Relaxed structures from a DFT study of N2 adsorbed on bare TiN(100)

They can include metastable forms and reference structures, such as a clean host or a free molecule. Learned potentials proposed many of the starting structures, and made any amorphous part.

A slab (N54Ti52), relaxed in r2SCAN+rVV10 with the first 52 atoms held:
106
Lattice="10.77 0 0 0 10.77 0 0 0 23" pbc="T T F"
N 0 0 5
Ti 2.071 0.414 5
N 4.142 0.828 5
Ti 6.213 1.243 5
N 8.285 1.657 5
Ti 10.356 2.071 5
N 1.657 2.485 5
Ti 3.728 2.9 5
N 5.799 3.314 5
Ti 7.87 3.728 5
N 9.941 4.142 5
Ti 1.243 4.557 5
N 3.314 4.971 5
Ti 5.385 5.385 5
N 7.456 5.799 5
Ti 9.527 6.213 5
N 0.828 6.628 5
Ti 2.9 7.042 5
N 4.971 7.456 5
Ti 7.042 7.87 5
N 9.113 8.285 5
Ti 0.414 8.699 5
N 2.485 9.113 5
Ti 4.557 9.527 5
N 6.628 9.941 5
Ti 8.699 10.356 5
Ti 0 0 7.112
N 2.071 0.414 7.112
Ti 4.142 0.828 7.112
N 6.213 1.243 7.112
Ti 8.285 1.657 7.112
N 10.356 2.071 7.112
Ti 1.657 2.485 7.112
N 3.728 2.9 7.112
Ti 5.799 3.314 7.112
N 7.87 3.728 7.112
Ti 9.941 4.142 7.112
N 1.243 4.557 7.112
Ti 3.314 4.971 7.112
N 5.385 5.385 7.112
Ti 7.456 5.799 7.112
N 9.527 6.213 7.112
Ti 0.828 6.628 7.112
N 2.9 7.042 7.112
Ti 4.971 7.456 7.112
N 7.042 7.87 7.112
Ti 9.113 8.285 7.112
N 0.414 8.699 7.112
Ti 2.485 9.113 7.112
N 4.557 9.527 7.112
Ti 6.628 9.941 7.112
N 8.699 10.356 7.112
Ti 2.075 0.414 9.217
N 4.145 0.828 9.242
Ti 6.218 1.221 9.239
N 8.284 1.654 9.242
Ti 10.356 2.07 9.22
N 1.657 2.484 9.238
Ti 3.729 2.9 9.22
N 5.801 3.31 9.239
Ti 7.87 3.724 9.217
N 9.94 4.142 9.238
Ti 1.243 4.557 9.219
N 3.315 4.971 9.238
Ti 5.385 5.389 9.217
N 7.455 5.803 9.24
Ti 9.526 6.213 9.22
N 0.828 6.629 9.238
Ti 2.899 7.043 9.22
N 4.971 7.459 9.243
Ti 7.038 7.893 9.24
N 9.111 8.285 9.242
Ti 0.41 8.699 9.217
N 2.489 9.114 9.24
Ti 4.579 9.532 9.24
N 6.628 9.941 9.224
Ti 8.677 10.352 9.239
N 10.767 10.769 9.24
Ti 4.135 0.834 11.232
Ti 8.29 1.664 11.232
Ti 1.654 2.485 11.228
Ti 5.801 3.314 11.228
Ti 9.941 4.145 11.228
Ti 3.314 4.968 11.228
Ti 7.454 5.799 11.229
Ti 0.831 6.628 11.228
Ti 4.965 7.449 11.233
Ti 9.12 8.279 11.232
Ti 2.486 9.115 11.229
Ti 0 10.768 11.228
Ti 6.627 9.941 11.32
N 2.07 0.416 11.38
N 6.209 1.265 11.372
N 10.358 2.073 11.38
N 3.726 2.902 11.381
N 7.872 3.729 11.38
N 1.243 4.557 11.38
N 5.383 5.384 11.38
N 9.53 6.212 11.38
N 2.897 7.04 11.38
N 7.047 7.849 11.374
N 0.415 8.697 11.38
N 4.535 9.523 11.374
N 8.721 10.361 11.372
N 6.634 9.95 13.489
N 6.639 9.959 14.596

A slab (N54Ti52), relaxed in r2SCAN+rVV10 with the first 52 atoms held:
106
Lattice="10.77 0 0 0 10.77 0 0 0 23" pbc="T T F"
N 0 0 5
Ti 2.071 0.414 5
N 4.142 0.828 5
Ti 6.213 1.243 5
N 8.285 1.657 5
Ti 10.356 2.071 5
N 1.657 2.485 5
Ti 3.728 2.9 5
N 5.799 3.314 5
Ti 7.87 3.728 5
N 9.941 4.142 5
Ti 1.243 4.557 5
N 3.314 4.971 5
Ti 5.385 5.385 5
N 7.456 5.799 5
Ti 9.527 6.213 5
N 0.828 6.628 5
Ti 2.9 7.042 5
N 4.971 7.456 5
Ti 7.042 7.87 5
N 9.113 8.285 5
Ti 0.414 8.699 5
N 2.485 9.113 5
Ti 4.557 9.527 5
N 6.628 9.941 5
Ti 8.699 10.356 5
Ti 0 0 7.112
N 2.071 0.414 7.112
Ti 4.142 0.828 7.112
N 6.213 1.243 7.112
Ti 8.285 1.657 7.112
N 10.356 2.071 7.112
Ti 1.657 2.485 7.112
N 3.728 2.9 7.112
Ti 5.799 3.314 7.112
N 7.87 3.728 7.112
Ti 9.941 4.142 7.112
N 1.243 4.557 7.112
Ti 3.314 4.971 7.112
N 5.385 5.385 7.112
Ti 7.456 5.799 7.112
N 9.527 6.213 7.112
Ti 0.828 6.628 7.112
N 2.9 7.042 7.112
Ti 4.971 7.456 7.112
N 7.042 7.87 7.112
Ti 9.113 8.285 7.112
N 0.414 8.699 7.112
Ti 2.485 9.113 7.112
N 4.557 9.527 7.112
Ti 6.628 9.941 7.112
N 8.699 10.356 7.112
N -0.001 0 9.241
Ti 2.07 0.415 9.222
N 4.143 0.829 9.239
Ti 6.217 1.243 9.226
N 8.284 1.657 9.236
Ti 10.353 2.071 9.226
N 1.657 2.485 9.24
Ti 3.729 2.899 9.222
N 5.8 3.314 9.24
Ti 7.872 3.725 9.226
N 9.942 4.142 9.239
Ti 1.243 4.556 9.221
N 3.314 4.97 9.239
Ti 5.386 5.384 9.222
N 7.456 5.799 9.239
Ti 9.527 6.213 9.221
N 0.828 6.628 9.239
Ti 2.9 7.042 9.221
N 4.971 7.456 9.239
Ti 7.042 7.871 9.221
N 9.113 8.285 9.24
Ti 0.413 8.7 9.222
N 2.485 9.113 9.239
Ti 4.556 9.528 9.221
N 6.627 9.942 9.239
Ti 8.698 10.359 9.226
Ti 0.001 -0.001 11.233
Ti 4.143 0.828 11.23
Ti 8.286 1.656 11.24
Ti 1.657 2.485 11.231
Ti 5.799 3.314 11.232
Ti 9.942 4.144 11.229
Ti 3.314 4.971 11.23
Ti 7.457 5.799 11.231
Ti 0.829 6.629 11.23
Ti 4.971 7.455 11.23
Ti 9.112 8.285 11.23
Ti 2.485 9.113 11.23
Ti 6.626 9.94 11.229
N 2.071 0.414 11.383
N 6.21 1.24 11.38
N 10.359 2.075 11.38
N 3.728 2.899 11.383
N 7.872 3.732 11.38
N 1.243 4.557 11.383
N 5.385 5.385 11.383
N 9.528 6.214 11.383
N 2.9 7.042 11.383
N 7.041 7.869 11.383
N 0.414 8.699 11.383
N 4.556 9.526 11.382
N 8.697 10.352 11.38
N 7.95 1.873 14.199
N 8.869 1.276 14.255

A slab (N54Ti52), relaxed in rev-vdW-DF2 with the first 52 atoms held:
106
Lattice="10.7851 0 0 0 10.7851 0 0 0 23.0322" pbc="T T F"
N 0 0 5.007
Ti 2.074 0.415 5.007
N 4.148 0.829 5.007
Ti 6.222 1.245 5.007
N 8.297 1.659 5.007
Ti 10.37 2.074 5.007
N 1.659 2.489 5.007
Ti 3.733 2.904 5.007
N 5.807 3.319 5.007
Ti 7.881 3.733 5.007
N 9.955 4.148 5.007
Ti 1.245 4.563 5.007
N 3.319 4.978 5.007
Ti 5.393 5.393 5.007
N 7.466 5.807 5.007
Ti 9.54 6.222 5.007
N 0.829 6.637 5.007
Ti 2.904 7.052 5.007
N 4.978 7.466 5.007
Ti 7.052 7.881 5.007
N 9.126 8.297 5.007
Ti 0.415 8.711 5.007
N 2.489 9.126 5.007
Ti 4.563 9.54 5.007
N 6.637 9.955 5.007
Ti 8.711 10.37 5.007
Ti 0 0 7.122
N 2.074 0.415 7.122
Ti 4.148 0.829 7.122
N 6.222 1.245 7.122
Ti 8.297 1.659 7.122
N 10.37 2.074 7.122
Ti 1.659 2.489 7.122
N 3.733 2.904 7.122
Ti 5.807 3.319 7.122
N 7.881 3.733 7.122
Ti 9.955 4.148 7.122
N 1.245 4.563 7.122
Ti 3.319 4.978 7.122
N 5.393 5.393 7.122
Ti 7.466 5.807 7.122
N 9.54 6.222 7.122
Ti 0.829 6.637 7.122
N 2.904 7.052 7.122
Ti 4.978 7.466 7.122
N 7.052 7.881 7.122
Ti 9.126 8.297 7.122
N 0.415 8.711 7.122
Ti 2.489 9.126 7.122
N 4.563 9.54 7.122
Ti 6.637 9.955 7.122
N 8.711 10.37 7.122
Ti 2.078 0.414 9.226
Ti 6.226 1.222 9.248
Ti 10.37 2.073 9.229
Ti 3.734 2.904 9.229
Ti 7.881 3.729 9.226
Ti 1.244 4.563 9.228
Ti 5.393 5.396 9.226
Ti 9.54 6.222 9.229
Ti 2.903 7.053 9.229
Ti 7.048 7.903 9.248
Ti 0.411 8.711 9.226
Ti 4.585 9.545 9.248
N 6.637 9.955 9.236
Ti 8.689 10.366 9.248
N 4.15 0.829 9.255
N 8.296 1.657 9.255
N 1.659 2.488 9.251
N 5.809 3.315 9.253
N 9.954 4.148 9.251
N 3.32 4.978 9.251
N 7.465 5.811 9.253
N 0.829 6.638 9.251
N 4.978 7.469 9.255
N 9.124 8.297 9.255
N 2.492 9.127 9.253
N 10.781 10.784 9.253
Ti 4.141 0.835 11.246
Ti 8.302 1.667 11.246
Ti 1.657 2.488 11.242
Ti 5.809 3.319 11.243
Ti 9.955 4.151 11.242
Ti 3.319 4.975 11.242
Ti 7.465 5.807 11.243
Ti 0.832 6.637 11.242
Ti 4.972 7.459 11.246
Ti 9.133 8.291 11.246
Ti 2.489 9.127 11.243
Ti 0 10.784 11.243
Ti 6.637 9.955 11.332
N 2.073 0.416 11.394
N 6.218 1.266 11.387
N 10.372 2.076 11.394
N 3.731 2.906 11.394
N 7.883 3.734 11.394
N 1.244 4.563 11.394
N 5.391 5.391 11.394
N 9.543 6.22 11.394
N 2.902 7.05 11.394
N 7.057 7.86 11.387
N 0.416 8.71 11.394
N 4.542 9.536 11.387
N 8.732 10.375 11.388
N 6.632 9.948 13.504
N 6.625 9.939 14.619

A slab (N54Ti52), relaxed in vdW-DF2 with the first 52 atoms held:
106
Lattice="11.0371 0 0 0 11.0371 0 0 0 23.5704" pbc="T T F"
N 0 0 5.124
Ti 2.122 0.424 5.124
N 4.245 0.849 5.124
Ti 6.367 1.274 5.124
N 8.491 1.698 5.124
Ti 10.613 2.122 5.124
N 1.698 2.547 5.124
Ti 3.821 2.972 5.124
N 5.943 3.396 5.124
Ti 8.065 3.821 5.124
N 10.188 4.245 5.124
Ti 1.274 4.67 5.124
N 3.396 5.094 5.124
Ti 5.519 5.519 5.124
N 7.641 5.943 5.124
Ti 9.763 6.367 5.124
N 0.849 6.792 5.124
Ti 2.972 7.217 5.124
N 5.094 7.641 5.124
Ti 7.217 8.065 5.124
N 9.339 8.491 5.124
Ti 0.424 8.915 5.124
N 2.547 9.339 5.124
Ti 4.67 9.763 5.124
N 6.792 10.188 5.124
Ti 8.915 10.613 5.124
Ti 0 0 7.288
N 2.122 0.424 7.288
Ti 4.245 0.849 7.288
N 6.367 1.274 7.288
Ti 8.491 1.698 7.288
N 10.613 2.122 7.288
Ti 1.698 2.547 7.288
N 3.821 2.972 7.288
Ti 5.943 3.396 7.288
N 8.065 3.821 7.288
Ti 10.188 4.245 7.288
N 1.274 4.67 7.288
Ti 3.396 5.094 7.288
N 5.519 5.519 7.288
Ti 7.641 5.943 7.288
N 9.763 6.367 7.288
Ti 0.849 6.792 7.288
N 2.972 7.217 7.288
Ti 5.094 7.641 7.288
N 7.217 8.065 7.288
Ti 9.339 8.491 7.288
N 0.424 8.915 7.288
Ti 2.547 9.339 7.288
N 4.67 9.763 7.288
Ti 6.792 10.188 7.288
N 8.915 10.613 7.288
Ti 2.128 0.424 9.443
Ti 10.613 2.121 9.446
Ti 3.821 2.972 9.446
Ti 8.065 3.815 9.443
Ti 1.273 4.67 9.445
Ti 5.519 5.524 9.443
Ti 9.763 6.367 9.446
Ti 2.971 7.217 9.446
Ti 0.419 8.915 9.443
N 4.247 0.849 9.483
Ti 6.373 1.244 9.473
N 8.49 1.695 9.483
N 1.698 2.545 9.478
N 5.945 3.392 9.481
N 10.186 4.245 9.478
N 3.397 5.094 9.478
N 7.639 5.946 9.481
N 0.849 6.793 9.478
N 5.094 7.643 9.483
Ti 7.211 8.095 9.473
N 9.337 8.49 9.483
N 2.55 9.341 9.48
Ti 4.699 9.769 9.473
N 6.792 10.188 9.462
Ti 8.885 10.607 9.473
N 11.033 11.035 9.481
Ti 4.233 0.859 11.516
Ti 8.499 1.709 11.517
Ti 1.692 2.546 11.512
Ti 5.946 3.395 11.513
Ti 10.187 4.251 11.512
Ti 3.397 5.088 11.512
Ti 7.638 5.944 11.513
Ti 0.855 6.793 11.512
Ti 5.084 7.628 11.516
Ti 9.351 8.481 11.516
Ti 2.548 9.342 11.513
Ti 11.036 11.034 11.513
N 2.121 0.426 11.649
N 6.362 1.298 11.644
N 10.614 2.125 11.65
N 3.818 2.973 11.649
N 8.067 3.822 11.649
N 1.273 4.669 11.649
N 5.516 5.517 11.65
N 9.766 6.365 11.649
N 2.969 7.214 11.649
N 7.221 8.04 11.643
N 0.426 8.912 11.649
N 4.644 9.758 11.643
Ti 6.792 10.188 11.622
N 8.939 10.617 11.644
N 6.784 10.176 13.848
N 6.774 10.163 14.963

A slab (N54Ti52), relaxed in RPBE with the first 52 atoms held:
106
Lattice="10.896 0 0 0 10.896 0 0 0 23.2691" pbc="T T F"
N 0 0 5.058
Ti 2.095 0.419 5.058
N 4.191 0.838 5.058
Ti 6.286 1.258 5.058
N 8.382 1.676 5.058
Ti 10.477 2.095 5.058
N 1.676 2.514 5.058
Ti 3.772 2.934 5.058
N 5.867 3.353 5.058
Ti 7.962 3.772 5.058
N 10.057 4.191 5.058
Ti 1.258 4.61 5.058
N 3.353 5.029 5.058
Ti 5.448 5.448 5.058
N 7.543 5.867 5.058
Ti 9.639 6.286 5.058
N 0.838 6.706 5.058
Ti 2.934 7.124 5.058
N 5.029 7.543 5.058
Ti 7.124 7.962 5.058
N 9.22 8.382 5.058
Ti 0.419 8.801 5.058
N 2.514 9.22 5.058
Ti 4.61 9.639 5.058
N 6.706 10.057 5.058
Ti 8.801 10.477 5.058
Ti 0 0 7.195
N 2.095 0.419 7.195
Ti 4.191 0.838 7.195
N 6.286 1.258 7.195
Ti 8.382 1.676 7.195
N 10.477 2.095 7.195
Ti 1.676 2.514 7.195
N 3.772 2.934 7.195
Ti 5.867 3.353 7.195
N 7.962 3.772 7.195
Ti 10.057 4.191 7.195
N 1.258 4.61 7.195
Ti 3.353 5.029 7.195
N 5.448 5.448 7.195
Ti 7.543 5.867 7.195
N 9.639 6.286 7.195
Ti 0.838 6.706 7.195
N 2.934 7.124 7.195
Ti 5.029 7.543 7.195
N 7.124 7.962 7.195
Ti 9.22 8.382 7.195
N 0.419 8.801 7.195
Ti 2.514 9.22 7.195
N 4.61 9.639 7.195
Ti 6.706 10.057 7.195
N 8.801 10.477 7.195
Ti 2.1 0.419 9.325
N 4.193 0.838 9.348
Ti 6.291 1.233 9.348
N 8.381 1.674 9.348
Ti 10.477 2.094 9.327
N 1.676 2.513 9.343
Ti 3.773 2.934 9.327
N 5.868 3.349 9.345
Ti 7.962 3.767 9.325
N 10.057 4.191 9.343
Ti 1.257 4.61 9.326
N 3.354 5.029 9.343
Ti 5.448 5.452 9.325
N 7.542 5.871 9.345
Ti 9.638 6.286 9.327
N 0.838 6.706 9.343
Ti 2.933 7.125 9.327
N 5.029 7.546 9.348
Ti 7.12 7.986 9.349
N 9.217 8.382 9.348
Ti 0.415 8.801 9.325
N 2.518 9.221 9.345
Ti 4.634 9.643 9.349
N 6.705 10.058 9.338
Ti 8.777 10.472 9.349
N 10.892 10.895 9.345
Ti 1.672 2.514 11.349
Ti 5.869 3.352 11.349
Ti 10.057 4.195 11.349
Ti 3.353 5.025 11.349
Ti 7.541 5.867 11.349
Ti 0.842 6.706 11.349
Ti 2.515 9.222 11.349
Ti 0 10.894 11.349
Ti 4.181 0.845 11.353
Ti 8.389 1.686 11.353
Ti 5.022 7.534 11.353
Ti 9.229 8.374 11.353
N 2.094 0.421 11.519
N 6.281 1.281 11.511
N 10.479 2.098 11.519
N 3.769 2.936 11.519
N 7.964 3.773 11.519
N 1.257 4.61 11.519
N 5.446 5.447 11.519
N 9.641 6.284 11.519
N 2.931 7.122 11.519
N 7.13 7.939 11.511
N 0.42 8.799 11.519
N 4.586 9.634 11.511
Ti 6.705 10.058 11.451
N 8.824 10.482 11.511
N 6.703 10.055 13.699
N 6.699 10.05 14.818
